Relaxed structures from a DFT study of an O dangling bond (backed by two Hf) near the interface of amorphous HfO2 on monolayer WSe2

They can include metastable forms and reference structures, such as a clean host or a free molecule. Learned potentials proposed many of the starting structures, and made any amorphous part.

A periodic cell (H7Hf50O104Se32W16, charge -1), relaxed in r2SCAN+rVV10:
209
Lattice="13.1978 0 0 0 11.4296 0 0 0 20.1295" pbc="T T T"
Se 2.043 0.637 1.639
Se 8.679 0.647 1.564
Se 5.337 0.67 1.62
Se 11.977 0.652 1.605
Se 0.412 3.503 1.597
Se 3.675 3.482 1.626
Se 6.995 3.505 1.555
Se 10.343 3.5 1.56
Se 2.048 6.377 1.616
Se 5.309 6.369 1.575
Se 8.659 6.39 1.552
Se 11.98 6.365 1.584
Se 0.412 9.227 1.609
Se 7.02 9.248 1.584
Se 10.332 9.237 1.584
Se 3.677 9.259 1.639
W 8.676 2.563 3.211
W 6.997 5.425 3.206
W 10.316 5.412 3.217
W 5.352 8.28 3.24
W 8.67 8.29 3.234
W 7.027 11.149 3.248
W 2.036 2.544 3.293
W 5.36 2.579 3.267
W 11.957 2.558 3.265
W 0.397 5.411 3.265
W 3.691 5.409 3.264
W 2.051 8.277 3.289
W 11.959 8.264 3.261
W 0.402 11.12 3.301
W 3.702 11.139 3.309
W 10.317 11.136 3.257
Se 5.396 0.683 4.948
Se 8.671 0.678 4.91
Se 11.944 0.662 4.947
Se 0.385 3.521 4.945
Se 3.689 3.511 4.935
Se 7.051 3.536 4.871
Se 10.292 3.526 4.9
Se 2.039 6.361 4.929
Se 5.361 6.367 4.896
Se 8.652 6.363 4.864
Se 11.936 6.358 4.926
Se 7.014 9.23 4.902
Se 10.306 9.226 4.925
Se 2.046 0.645 4.978
Se 0.394 9.208 4.958
Se 3.724 9.211 4.952
O 5.477 3.447 7.246
H 8.439 7.001 7.297
H 2.624 5.524 7.492
H 0.355 0.368 7.553
O 3.411 6.048 7.702
O 0.102 10.871 7.711
O 0.935 2.095 7.763
O 10.972 2.508 7.826
O 6.018 6.382 7.95
O 8.393 7.682 7.982
Hf 5.956 1.746 8.096
O 4.012 0.983 8.25
O 2.789 9.415 8.173
O 7.972 1.351 8.436
O 13.114 5.043 8.477
O 1.038 7.685 8.549
Hf 12.683 3.169 8.626
Hf 5.038 4.798 8.663
O 11.923 8.631 8.896
O 6.013 11.15 8.933
O 10.682 6.369 9.018
Hf 2.404 1.924 9.069
O 3.158 3.824 9.128
Hf 3.014 7.542 9.089
Hf 0.644 9.658 9.107
Hf 9.99 8.234 9.294
Hf 4.053 10.5 9.275
Hf 9.907 2.019 9.354
Hf 6.765 7.432 9.396
O 4.947 8.58 9.373
O 8.761 3.745 9.607
Hf 12.735 6.696 9.55
O 5.802 2.894 9.7
O 9.868 11.228 9.707
O 8.116 9.197 9.819
O 2.085 11.425 9.793
Hf 7.798 11.215 9.857
O 0.836 2.927 10.235
O 4.098 6.085 10.214
O 11.749 1.346 10.273
O 11.299 3.651 10.331
O 6.503 5.422 10.259
Hf 9.91 5.184 10.593
O 1.64 6.251 10.599
O 2.241 9.062 10.617
O 8.807 7.021 10.726
O 13.045 10.583 10.924
Hf 7.262 3.349 11.018
Hf 2.366 4.372 10.985
O 8.362 1.446 11.081
O 3.177 2.123 11.114
O 13.111 8.031 11.182
O 10.482 8.979 11.202
O 4.265 10.78 11.348
Hf 11.148 11.107 11.332
O 11.569 6.071 11.393
O 6.373 7.836 11.572
O 7.054 10.489 11.668
Hf 12.632 2.653 11.805
Hf 1.692 11.006 11.819
Hf 5.237 6.063 11.89
Hf 8.425 8.729 12.031
O 8.833 4.348 12.12
Hf 1.716 7.746 12.115
O 6.275 1.906 12.289
Hf 4.376 1.284 12.41
O 0.867 4.242 12.378
O 3.746 4.694 12.384
O 3.799 7.813 12.471
O 6.29 4.414 12.579
Hf 11.684 7.661 12.64
Hf 5.264 9.361 12.578
O 11.252 1.237 12.742
O 0.753 1.252 12.656
O 9.366 10.67 12.861
Hf 7.632 0.519 13.098
O 1.348 9.505 13.16
O 11.769 3.712 13.343
O 2.938 0.167 13.354
O 9.728 8.055 13.492
O 0.44 7.088 13.59
O 5.599 11.292 13.605
O 7.138 8.933 13.689
O 11.899 9.528 13.662
O 8.552 2.244 13.796
Hf 7.85 4.22 13.935
O 3.691 2.474 13.984
Hf 0.024 5.049 14.12
O 7.978 6.226 14.089
O 11.434 6.202 14.147
O 5.229 6.318 14.065
Hf 10.526 2.393 14.248
Hf 4.305 4.353 14.41
Hf 1.872 1.538 14.456
O 2.697 5.577 14.611
O 4.794 9 14.62
O 0.682 3.131 14.834
Hf 10.217 10.031 14.76
Hf 0.333 9.408 15.045
O 6.252 3.887 15.103
O 9.606 4.258 15.144
Hf 9.746 6.498 15.149
Hf 6.633 7.538 15.075
O 7.703 11.342 15.097
O 10.212 0.648 15.301
Hf 3.495 7.282 15.253
O 1.212 11.243 15.438
Hf 5.631 10.731 15.541
O 2.044 8.583 15.773
O 10.145 8.355 15.93
O 11.917 10.305 16.025
O 11.504 2.593 16.097
O 13.145 5.191 16.151
O 7.941 6.835 16.436
O 5.191 7.11 16.411
O 2.282 2.081 16.474
O 4.229 3.972 16.53
O 6.069 1.134 16.626
O 6.682 9.347 16.584
O 12.873 8.015 16.831
O 4.01 11.067 16.796
Hf 8.309 0.773 16.92
O 8.132 2.857 16.877
Hf 0.242 3.222 16.892
Hf 11.399 0.575 17.136
Hf 6.199 3.394 17.085
O 10.205 5.842 17.091
O 2.95 6.587 17.086
O 9.607 10.603 17.179
Hf 10.094 3.725 17.255
Hf 1.945 0.148 17.399
O 0.084 1.189 17.599
Hf 1.678 8.006 17.831
Hf 10.816 8.909 17.781
Hf 12.369 6.124 17.904
O 9.97 1.686 17.991
Hf 3.214 3.116 18.08
O 6.448 5.138 18.059
O 11.9 4.097 18.166
Hf 4.737 6.484 18.232
Hf 8.17 6.433 18.318
O 1.385 9.953 18.31
Hf 5.083 0.496 18.404
O 1.421 3.777 18.363
O 7.31 0.059 18.528
Hf 7.095 9.434 18.536
O 8.874 8.367 18.595
O 5.228 2.568 18.665
O 11.743 10.545 18.704
O 3.114 1.124 18.78
O 9.011 4.576 18.925
O 0.801 6.616 18.883
O 11.275 7.416 18.937
O 6.462 7.503 18.904
O 3.599 8.09 18.934
H 12.687 10.424 18.923
O 3.632 4.968 19.145
H 2.711 5.284 19.241
H 4.103 8.92 19.159
O 5.27 10.09 19.155
H 8.487 3.989 19.487

A periodic cell (H7Hf50O104Se32W16, net moment 1 μB), relaxed in r2SCAN+rVV10:
209
Lattice="13.1978 0 0 0 11.4296 0 0 0 20.1295" pbc="T T T"
Se 2.046 0.633 1.643
Se 8.674 0.64 1.569
Se 11.976 0.642 1.613
Se 5.337 0.662 1.638
Se 0.409 3.498 1.601
Se 3.679 3.475 1.633
Se 6.995 3.5 1.566
Se 10.34 3.496 1.573
Se 2.053 6.372 1.623
Se 5.31 6.362 1.593
Se 8.655 6.384 1.567
Se 11.978 6.358 1.588
Se 0.41 9.221 1.616
Se 3.68 9.247 1.644
Se 7.019 9.239 1.597
Se 10.329 9.229 1.594
W 8.674 2.551 3.223
W 6.993 5.414 3.224
W 10.313 5.414 3.229
W 8.67 8.281 3.249
W 2.028 2.541 3.3
W 11.959 2.547 3.274
W 5.364 2.581 3.282
W 0.405 5.408 3.272
W 3.689 5.392 3.279
W 2.043 8.273 3.3
W 5.355 8.279 3.255
W 11.959 8.252 3.269
W 0.411 11.117 3.31
W 3.697 11.121 3.319
W 7.029 11.139 3.26
W 10.309 11.135 3.267
Se 8.669 0.671 4.928
Se 7.052 3.528 4.892
Se 10.293 3.519 4.91
Se 11.939 6.35 4.938
Se 2.038 6.357 4.944
Se 5.356 6.36 4.913
Se 8.651 6.356 4.881
Se 7.015 9.224 4.923
Se 10.308 9.221 4.935
Se 2.047 0.642 4.99
Se 5.392 0.672 4.953
Se 11.944 0.653 4.957
Se 0.384 3.516 4.955
Se 3.689 3.499 4.953
Se 0.391 9.204 4.971
Se 3.72 9.202 4.968
O 5.479 3.451 7.235
H 8.451 6.966 7.327
H 0.358 0.37 7.562
H 2.611 5.497 7.559
O 3.402 6.043 7.691
O 0.109 10.865 7.686
O 0.931 2.1 7.752
O 10.971 2.508 7.818
O 6.013 6.389 7.937
O 8.396 7.678 7.978
Hf 5.952 1.755 8.112
O 4.007 0.989 8.237
O 2.797 9.416 8.154
O 7.968 1.355 8.428
O 13.111 5.048 8.457
O 1.037 7.69 8.539
Hf 12.679 3.175 8.628
Hf 5.038 4.808 8.662
O 11.922 8.635 8.888
O 6.009 11.159 8.931
O 10.682 6.373 9.012
Hf 2.4 1.928 9.064
O 3.155 3.828 9.12
Hf 3.014 7.548 9.084
Hf 0.639 9.66 9.104
Hf 9.99 8.239 9.296
Hf 4.05 10.503 9.268
Hf 9.906 2.023 9.353
Hf 6.762 7.438 9.393
O 4.947 8.584 9.367
Hf 12.735 6.698 9.543
O 8.761 3.75 9.601
O 5.796 2.909 9.701
O 9.868 11.231 9.704
O 8.113 9.199 9.808
O 2.08 11.426 9.779
Hf 7.799 11.216 9.854
O 0.834 2.931 10.23
O 6.502 5.431 10.249
O 4.098 6.088 10.205
O 11.745 1.352 10.274
O 11.301 3.657 10.324
Hf 9.911 5.189 10.59
O 1.638 6.252 10.591
O 2.245 9.062 10.6
O 8.81 7.026 10.726
O 13.047 10.589 10.917
Hf 7.267 3.355 11.017
Hf 2.363 4.374 10.984
O 8.364 1.452 11.073
O 3.173 2.12 11.105
O 13.112 8.037 11.172
O 10.483 8.984 11.2
O 4.257 10.784 11.342
Hf 11.149 11.109 11.332
O 11.571 6.075 11.386
O 6.372 7.84 11.566
O 7.055 10.493 11.662
Hf 12.631 2.657 11.806
Hf 1.697 11.017 11.811
Hf 5.236 6.068 11.884
Hf 8.425 8.732 12.03
O 8.835 4.348 12.116
Hf 1.716 7.75 12.105
O 6.278 1.912 12.283
Hf 4.378 1.291 12.406
O 0.868 4.244 12.378
O 3.746 4.697 12.38
O 3.799 7.816 12.459
O 6.294 4.422 12.573
Hf 11.686 7.663 12.634
Hf 5.26 9.365 12.568
O 11.256 1.237 12.746
O 0.756 1.258 12.653
O 9.366 10.674 12.859
Hf 7.633 0.524 13.093
O 1.352 9.513 13.15
O 11.772 3.715 13.347
O 2.94 0.174 13.352
O 9.73 8.061 13.492
O 0.443 7.095 13.584
O 5.6 11.297 13.595
O 7.135 8.937 13.684
O 11.902 9.535 13.653
O 8.555 2.247 13.794
Hf 7.852 4.223 13.932
O 3.692 2.48 13.981
Hf 0.028 5.054 14.123
O 7.981 6.229 14.083
O 11.437 6.207 14.145
O 5.225 6.322 14.058
Hf 10.528 2.393 14.25
Hf 4.304 4.36 14.406
Hf 1.874 1.544 14.453
O 2.695 5.581 14.61
O 4.788 9.004 14.612
O 0.686 3.138 14.84
Hf 10.223 10.03 14.754
Hf 0.338 9.419 15.031
O 6.252 3.89 15.099
O 9.607 4.262 15.148
Hf 9.748 6.502 15.146
Hf 6.63 7.539 15.062
O 7.7 11.342 15.093
O 10.203 0.65 15.311
Hf 3.49 7.288 15.25
O 1.216 11.247 15.436
Hf 5.63 10.734 15.527
O 2.033 8.583 15.778
O 10.147 8.358 15.93
O 11.922 10.309 16.019
O 11.507 2.593 16.102
O 13.142 5.196 16.159
O 7.938 6.843 16.427
O 5.187 7.114 16.404
O 2.288 2.079 16.475
O 4.231 3.981 16.532
O 6.069 1.138 16.62
O 6.676 9.346 16.574
O 4.014 11.063 16.797
Hf 8.315 0.772 16.912
O 8.136 2.856 16.883
Hf 0.241 3.226 16.895
O 12.862 8.016 16.855
Hf 11.401 0.573 17.14
Hf 6.199 3.387 17.076
O 10.196 5.849 17.1
O 2.946 6.592 17.088
O 9.611 10.6 17.194
Hf 10.096 3.724 17.256
Hf 1.945 0.148 17.399
O 0.088 1.188 17.602
Hf 1.674 8.007 17.836
Hf 10.821 8.905 17.781
Hf 12.366 6.128 17.914
O 9.974 1.687 17.997
Hf 3.216 3.113 18.075
O 6.452 5.133 18.056
O 11.899 4.101 18.174
Hf 4.739 6.477 18.219
Hf 8.172 6.429 18.3
O 1.391 9.954 18.323
Hf 5.086 0.491 18.392
O 1.424 3.771 18.372
O 7.31 0.054 18.52
Hf 7.096 9.428 18.514
O 8.871 8.362 18.603
O 5.23 2.562 18.667
O 11.758 10.538 18.706
O 3.116 1.12 18.784
O 9.01 4.574 18.936
O 0.8 6.618 18.9
O 6.459 7.499 18.905
O 3.603 8.08 18.95
H 12.71 10.409 18.89
O 11.272 7.416 18.959
O 3.633 4.967 19.155
H 2.709 5.282 19.224
H 4.112 8.911 19.159
O 5.28 10.093 19.177
H 8.451 3.977 19.451

A periodic cell (H7Hf50O104Se32W16, charge -1), relaxed in HSE06+D3(BJ):
209
Lattice="13.1978 0 0 0 11.4296 0 0 0 20.1295" pbc="T T T"
Se 2.041 0.663 1.641
Se 5.332 0.695 1.628
Se 8.674 0.673 1.572
Se 11.973 0.677 1.608
Se 0.408 3.528 1.603
Se 3.675 3.511 1.633
Se 6.992 3.531 1.567
Se 10.339 3.525 1.572
Se 2.045 6.4 1.623
Se 5.306 6.391 1.589
Se 8.655 6.412 1.567
Se 11.975 6.39 1.592
Se 0.41 9.25 1.616
Se 3.672 9.281 1.644
Se 7.016 9.27 1.596
Se 10.327 9.261 1.592
W 8.669 2.588 3.208
W 6.993 5.448 3.205
W 10.312 5.437 3.215
W 5.346 8.305 3.233
W 8.666 8.312 3.229
W 7.023 11.174 3.239
W 10.313 11.161 3.248
W 2.035 2.57 3.283
W 5.356 2.604 3.26
W 11.954 2.581 3.257
W 0.394 5.436 3.258
W 3.687 5.434 3.259
W 2.048 8.3 3.282
W 11.955 8.29 3.253
W 0.399 11.146 3.288
W 3.697 11.162 3.299
Se 8.649 6.387 4.85
Se 5.39 0.706 4.919
Se 8.666 0.701 4.888
Se 11.941 0.684 4.922
Se 0.385 3.544 4.921
Se 3.686 3.535 4.913
Se 10.29 3.548 4.882
Se 7.044 3.559 4.857
Se 2.035 6.385 4.911
Se 5.356 6.394 4.879
Se 11.934 6.383 4.905
Se 0.391 9.234 4.933
Se 3.719 9.237 4.93
Se 7.009 9.255 4.88
Se 10.303 9.251 4.902
Se 2.042 0.671 4.95
O 5.451 3.433 7.246
H 8.375 7.019 7.312
H 2.648 5.533 7.468
H 0.341 0.345 7.566
O 3.429 6.044 7.703
O 0.082 10.856 7.726
O 0.941 2.108 7.769
O 10.965 2.493 7.831
O 6.084 6.305 7.939
O 8.346 7.699 7.994
Hf 5.955 1.738 8.085
O 3.997 0.988 8.245
O 2.735 9.434 8.189
O 7.969 1.329 8.425
O 13.087 5.03 8.482
Hf 12.668 3.159 8.626
O 1.028 7.657 8.569
Hf 5.045 4.782 8.674
O 11.895 8.594 8.889
O 5.998 11.178 8.942
O 10.64 6.35 8.998
Hf 2.402 1.935 9.073
Hf 3.022 7.555 9.067
Hf 0.632 9.63 9.106
O 3.149 3.855 9.184
O 4.956 8.64 9.245
Hf 9.88 2 9.342
Hf 9.948 8.212 9.3
Hf 4.037 10.519 9.266
Hf 6.683 7.431 9.387
Hf 12.687 6.689 9.526
O 8.747 3.715 9.616
O 5.804 2.873 9.688
O 9.844 11.209 9.705
O 2.086 0.016 9.824
O 8.096 9.185 9.838
Hf 7.781 11.205 9.863
O 4.305 6.297 10.137
O 0.804 2.885 10.24
O 11.704 1.327 10.292
O 11.284 3.635 10.329
O 6.524 5.355 10.3
Hf 9.886 5.168 10.577
O 1.786 6.224 10.613
O 2.24 9.06 10.626
O 8.819 7.018 10.745
O 13.017 10.555 10.918
Hf 7.238 3.347 11.032
Hf 2.313 4.293 11.043
O 8.348 1.427 11.078
O 3.172 2.152 11.124
O 13.133 7.975 11.159
O 10.481 8.972 11.204
O 4.302 10.769 11.335
Hf 11.117 11.086 11.329
O 11.546 6.068 11.36
O 6.366 7.854 11.56
O 7.065 10.484 11.688
Hf 12.586 2.606 11.806
Hf 1.647 10.969 11.827
Hf 5.263 6.072 11.896
Hf 8.427 8.723 12.035
O 8.795 4.357 12.109
Hf 1.742 7.709 12.104
O 6.265 1.887 12.289
O 3.752 4.742 12.337
Hf 4.37 1.256 12.391
O 0.815 4.192 12.39
O 3.807 7.828 12.512
O 6.255 4.387 12.634
Hf 11.698 7.635 12.625
Hf 5.275 9.362 12.603
O 0.732 1.225 12.658
O 11.248 1.194 12.768
O 9.371 10.659 12.871
Hf 7.625 0.516 13.104
O 1.338 9.463 13.168
O 2.92 0.162 13.324
O 11.716 3.678 13.328
O 0.447 6.985 13.524
O 9.746 8.071 13.508
O 5.587 11.287 13.617
O 7.147 8.922 13.687
O 11.935 9.478 13.678
O 8.557 2.243 13.782
O 3.686 2.476 13.949
Hf 7.872 4.226 13.942
Hf 13.156 5.008 14.109
O 8.001 6.228 14.111
O 11.412 6.19 14.127
O 5.274 6.337 14.064
Hf 10.514 2.354 14.27
Hf 1.871 1.542 14.439
Hf 4.378 4.334 14.373
O 2.8 5.547 14.625
O 4.83 9 14.648
Hf 10.265 9.997 14.737
O 0.644 3.099 14.829
O 6.3 3.89 15.131
Hf 6.652 7.55 15.093
Hf 0.36 9.411 15.069
O 7.674 11.369 15.108
O 9.607 4.242 15.159
Hf 9.752 6.5 15.17
Hf 3.537 7.268 15.248
O 10.187 0.616 15.329
O 1.237 11.243 15.436
Hf 5.639 10.742 15.561
O 2.067 8.559 15.753
O 10.161 8.358 15.948
O 11.925 10.313 16.017
O 11.489 2.571 16.111
O 13.127 5.17 16.131
O 5.217 7.1 16.422
O 2.279 2.078 16.455
O 4.265 3.929 16.506
O 7.962 6.856 16.453
O 6.689 9.368 16.612
O 6.08 1.137 16.662
O 12.917 8.002 16.805
O 4.025 11.083 16.814
Hf 8.311 0.765 16.942
O 8.144 2.84 16.906
Hf 0.234 3.21 16.891
Hf 6.214 3.392 17.105
O 10.208 5.829 17.093
O 2.98 6.597 17.09
Hf 11.393 0.558 17.157
Hf 10.099 3.714 17.276
O 9.609 10.61 17.253
Hf 1.953 0.162 17.397
O 0.085 1.185 17.593
Hf 1.694 8.003 17.817
Hf 10.775 8.914 17.814
Hf 12.382 6.133 17.883
O 9.979 1.684 18.01
Hf 3.225 3.12 18.055
O 6.454 5.145 18.069
O 11.911 4.102 18.159
Hf 4.744 6.493 18.243
O 1.434 3.777 18.335
Hf 8.162 6.434 18.332
O 1.389 9.952 18.276
Hf 5.09 0.504 18.426
O 7.307 0.058 18.556
O 8.866 8.366 18.632
Hf 7.085 9.441 18.568
O 5.226 2.574 18.676
O 11.784 10.519 18.702
O 3.116 1.14 18.773
O 9.011 4.585 18.941
O 0.806 6.62 18.864
O 11.283 7.408 18.922
O 6.466 7.502 18.924
O 3.606 8.092 18.948
H 12.734 10.377 18.858
O 3.64 4.964 19.134
H 2.721 5.274 19.224
H 4.106 8.919 19.169
O 5.268 10.095 19.176
H 8.503 4.007 19.517

A periodic cell (H7Hf50O104Se32W16, net moment 1 μB), relaxed in HSE06+D3(BJ):
209
Lattice="13.1978 0 0 0 11.4296 0 0 0 20.1295" pbc="T T T"
Se 2.056 0.65 1.641
Se 5.345 0.68 1.643
Se 8.681 0.659 1.576
Se 11.983 0.66 1.614
Se 0.419 3.515 1.605
Se 3.69 3.498 1.638
Se 7.002 3.518 1.576
Se 10.348 3.514 1.579
Se 2.061 6.388 1.626
Se 5.32 6.378 1.601
Se 8.663 6.399 1.581
Se 11.984 6.376 1.594
Se 0.421 9.237 1.622
Se 10.335 9.246 1.599
Se 3.687 9.263 1.646
Se 7.026 9.253 1.608
W 8.681 2.572 3.217
W 7.001 5.43 3.221
W 10.322 5.428 3.224
W 5.358 8.293 3.247
W 8.68 8.299 3.244
W 2.042 2.555 3.287
W 5.369 2.596 3.273
W 11.967 2.566 3.263
W 0.411 5.426 3.262
W 3.7 5.415 3.271
W 2.057 8.287 3.29
W 11.966 8.272 3.259
W 0.418 11.136 3.295
W 3.705 11.141 3.307
W 10.317 11.149 3.256
W 7.036 11.156 3.251
Se 5.397 0.688 4.926
Se 8.677 0.688 4.903
Se 11.953 0.669 4.931
Se 0.397 3.531 4.927
Se 3.696 3.518 4.928
Se 7.055 3.542 4.876
Se 10.303 3.534 4.891
Se 2.046 6.372 4.923
Se 5.365 6.379 4.896
Se 8.661 6.372 4.864
Se 11.949 6.368 4.915
Se 0.402 9.222 4.942
Se 3.727 9.221 4.945
Se 7.02 9.241 4.899
Se 10.317 9.239 4.913
Se 2.054 0.66 4.963
O 5.46 3.446 7.232
H 8.412 6.987 7.326
H 0.348 0.355 7.568
H 2.624 5.496 7.553
O 3.408 6.04 7.683
O 0.098 10.856 7.689
O 0.934 2.112 7.756
O 10.966 2.501 7.819
O 6.055 6.343 7.93
O 8.369 7.691 7.978
Hf 5.949 1.756 8.101
O 3.997 0.996 8.233
O 2.76 9.434 8.161
O 7.964 1.343 8.415
O 13.091 5.041 8.455
O 1.032 7.674 8.549
Hf 12.667 3.172 8.623
Hf 5.038 4.802 8.667
O 11.906 8.608 8.88
O 5.999 11.182 8.93
O 10.656 6.362 8.996
Hf 2.398 1.938 9.065
Hf 3.023 7.562 9.057
Hf 0.633 9.642 9.096
O 3.143 3.854 9.158
Hf 9.885 2.014 9.34
Hf 9.965 8.223 9.296
O 4.955 8.627 9.27
Hf 4.041 10.518 9.258
Hf 6.715 7.44 9.382
Hf 12.71 6.693 9.527
O 8.75 3.733 9.604
O 5.796 2.902 9.688
O 9.849 11.224 9.698
O 2.083 0.012 9.8
O 8.102 9.193 9.814
Hf 7.786 11.213 9.85
O 4.226 6.237 10.15
O 0.808 2.903 10.231
O 11.708 1.342 10.286
O 11.288 3.648 10.318
O 6.513 5.391 10.274
Hf 9.895 5.181 10.572
O 1.717 6.228 10.598
O 2.243 9.06 10.602
O 8.816 7.028 10.729
O 13.025 10.575 10.905
Hf 7.247 3.359 11.023
Hf 2.32 4.317 11.025
O 8.349 1.442 11.064
O 3.169 2.147 11.109
O 13.125 8.004 11.156
O 10.48 8.983 11.196
O 4.289 10.778 11.327
Hf 11.125 11.099 11.324
O 11.553 6.077 11.359
O 6.362 7.857 11.546
O 7.069 10.491 11.67
Hf 12.596 2.622 11.804
Hf 1.659 10.991 11.813
Hf 5.248 6.079 11.883
Hf 8.428 8.734 12.027
O 8.802 4.363 12.1
Hf 1.731 7.723 12.09
O 6.269 1.9 12.278
O 3.744 4.738 12.344
Hf 4.372 1.271 12.386
O 0.829 4.199 12.388
O 3.802 7.83 12.489
O 6.263 4.405 12.61
Hf 11.696 7.646 12.622
Hf 5.269 9.367 12.583
O 0.738 1.237 12.652
O 11.253 1.207 12.762
O 9.371 10.668 12.863
Hf 7.629 0.525 13.09
O 1.343 9.482 13.153
O 2.924 0.175 13.32
O 11.73 3.689 13.329
O 0.449 7.008 13.525
O 9.742 8.076 13.499
O 5.591 11.294 13.597
O 7.14 8.928 13.672
O 11.929 9.495 13.664
O 8.56 2.251 13.774
O 3.689 2.483 13.948
Hf 7.869 4.231 13.93
Hf 13.17 5.021 14.111
O 7.999 6.232 14.098
O 11.419 6.2 14.127
O 5.261 6.34 14.053
Hf 10.518 2.367 14.263
Hf 1.875 1.553 14.434
Hf 4.365 4.346 14.372
O 2.784 5.558 14.627
O 4.817 9.007 14.629
Hf 10.26 10.008 14.734
O 0.654 3.114 14.836
Hf 0.362 9.432 15.042
O 6.293 3.891 15.115
Hf 6.644 7.551 15.07
O 7.679 11.365 15.094
O 9.606 4.25 15.153
Hf 9.751 6.505 15.159
Hf 3.523 7.278 15.244
O 10.185 0.629 15.327
O 1.243 11.25 15.429
Hf 5.639 10.746 15.537
O 2.04 8.557 15.759
O 10.168 8.361 15.937
O 11.932 10.323 16.003
O 11.493 2.579 16.109
O 13.125 5.183 16.14
O 7.957 6.87 16.433
O 5.21 7.107 16.408
O 2.288 2.079 16.456
O 4.264 3.944 16.509
O 6.084 1.139 16.644
O 6.682 9.367 16.59
O 12.883 8.015 16.847
O 4.03 11.078 16.807
Hf 8.321 0.763 16.923
O 8.148 2.842 16.901
Hf 0.235 3.22 16.893
Hf 11.399 0.562 17.15
Hf 6.215 3.389 17.087
O 10.19 5.837 17.099
O 2.975 6.608 17.092
O 9.623 10.604 17.235
Hf 10.098 3.715 17.271
Hf 1.956 0.164 17.392
O 0.091 1.188 17.591
Hf 1.686 8.008 17.824
Hf 10.806 8.906 17.797
Hf 12.377 6.136 17.899
O 9.982 1.683 18.008
Hf 3.229 3.117 18.05
O 6.462 5.143 18.055
O 11.906 4.105 18.166
Hf 4.749 6.49 18.225
O 1.439 3.773 18.344
Hf 8.175 6.434 18.302
O 1.398 9.958 18.291
Hf 5.097 0.497 18.404
O 7.316 0.05 18.535
Hf 7.092 9.432 18.532
O 8.87 8.365 18.624
O 5.233 2.566 18.668
O 11.795 10.52 18.698
O 3.124 1.135 18.773
H 12.749 10.38 18.835
O 9.01 4.582 18.948
O 0.804 6.624 18.883
O 11.272 7.405 18.945
O 6.469 7.498 18.918
O 3.61 8.085 18.961
O 3.647 4.965 19.14
H 2.725 5.273 19.206
H 4.115 8.912 19.166
O 5.286 10.1 19.19
H 8.459 3.996 19.473
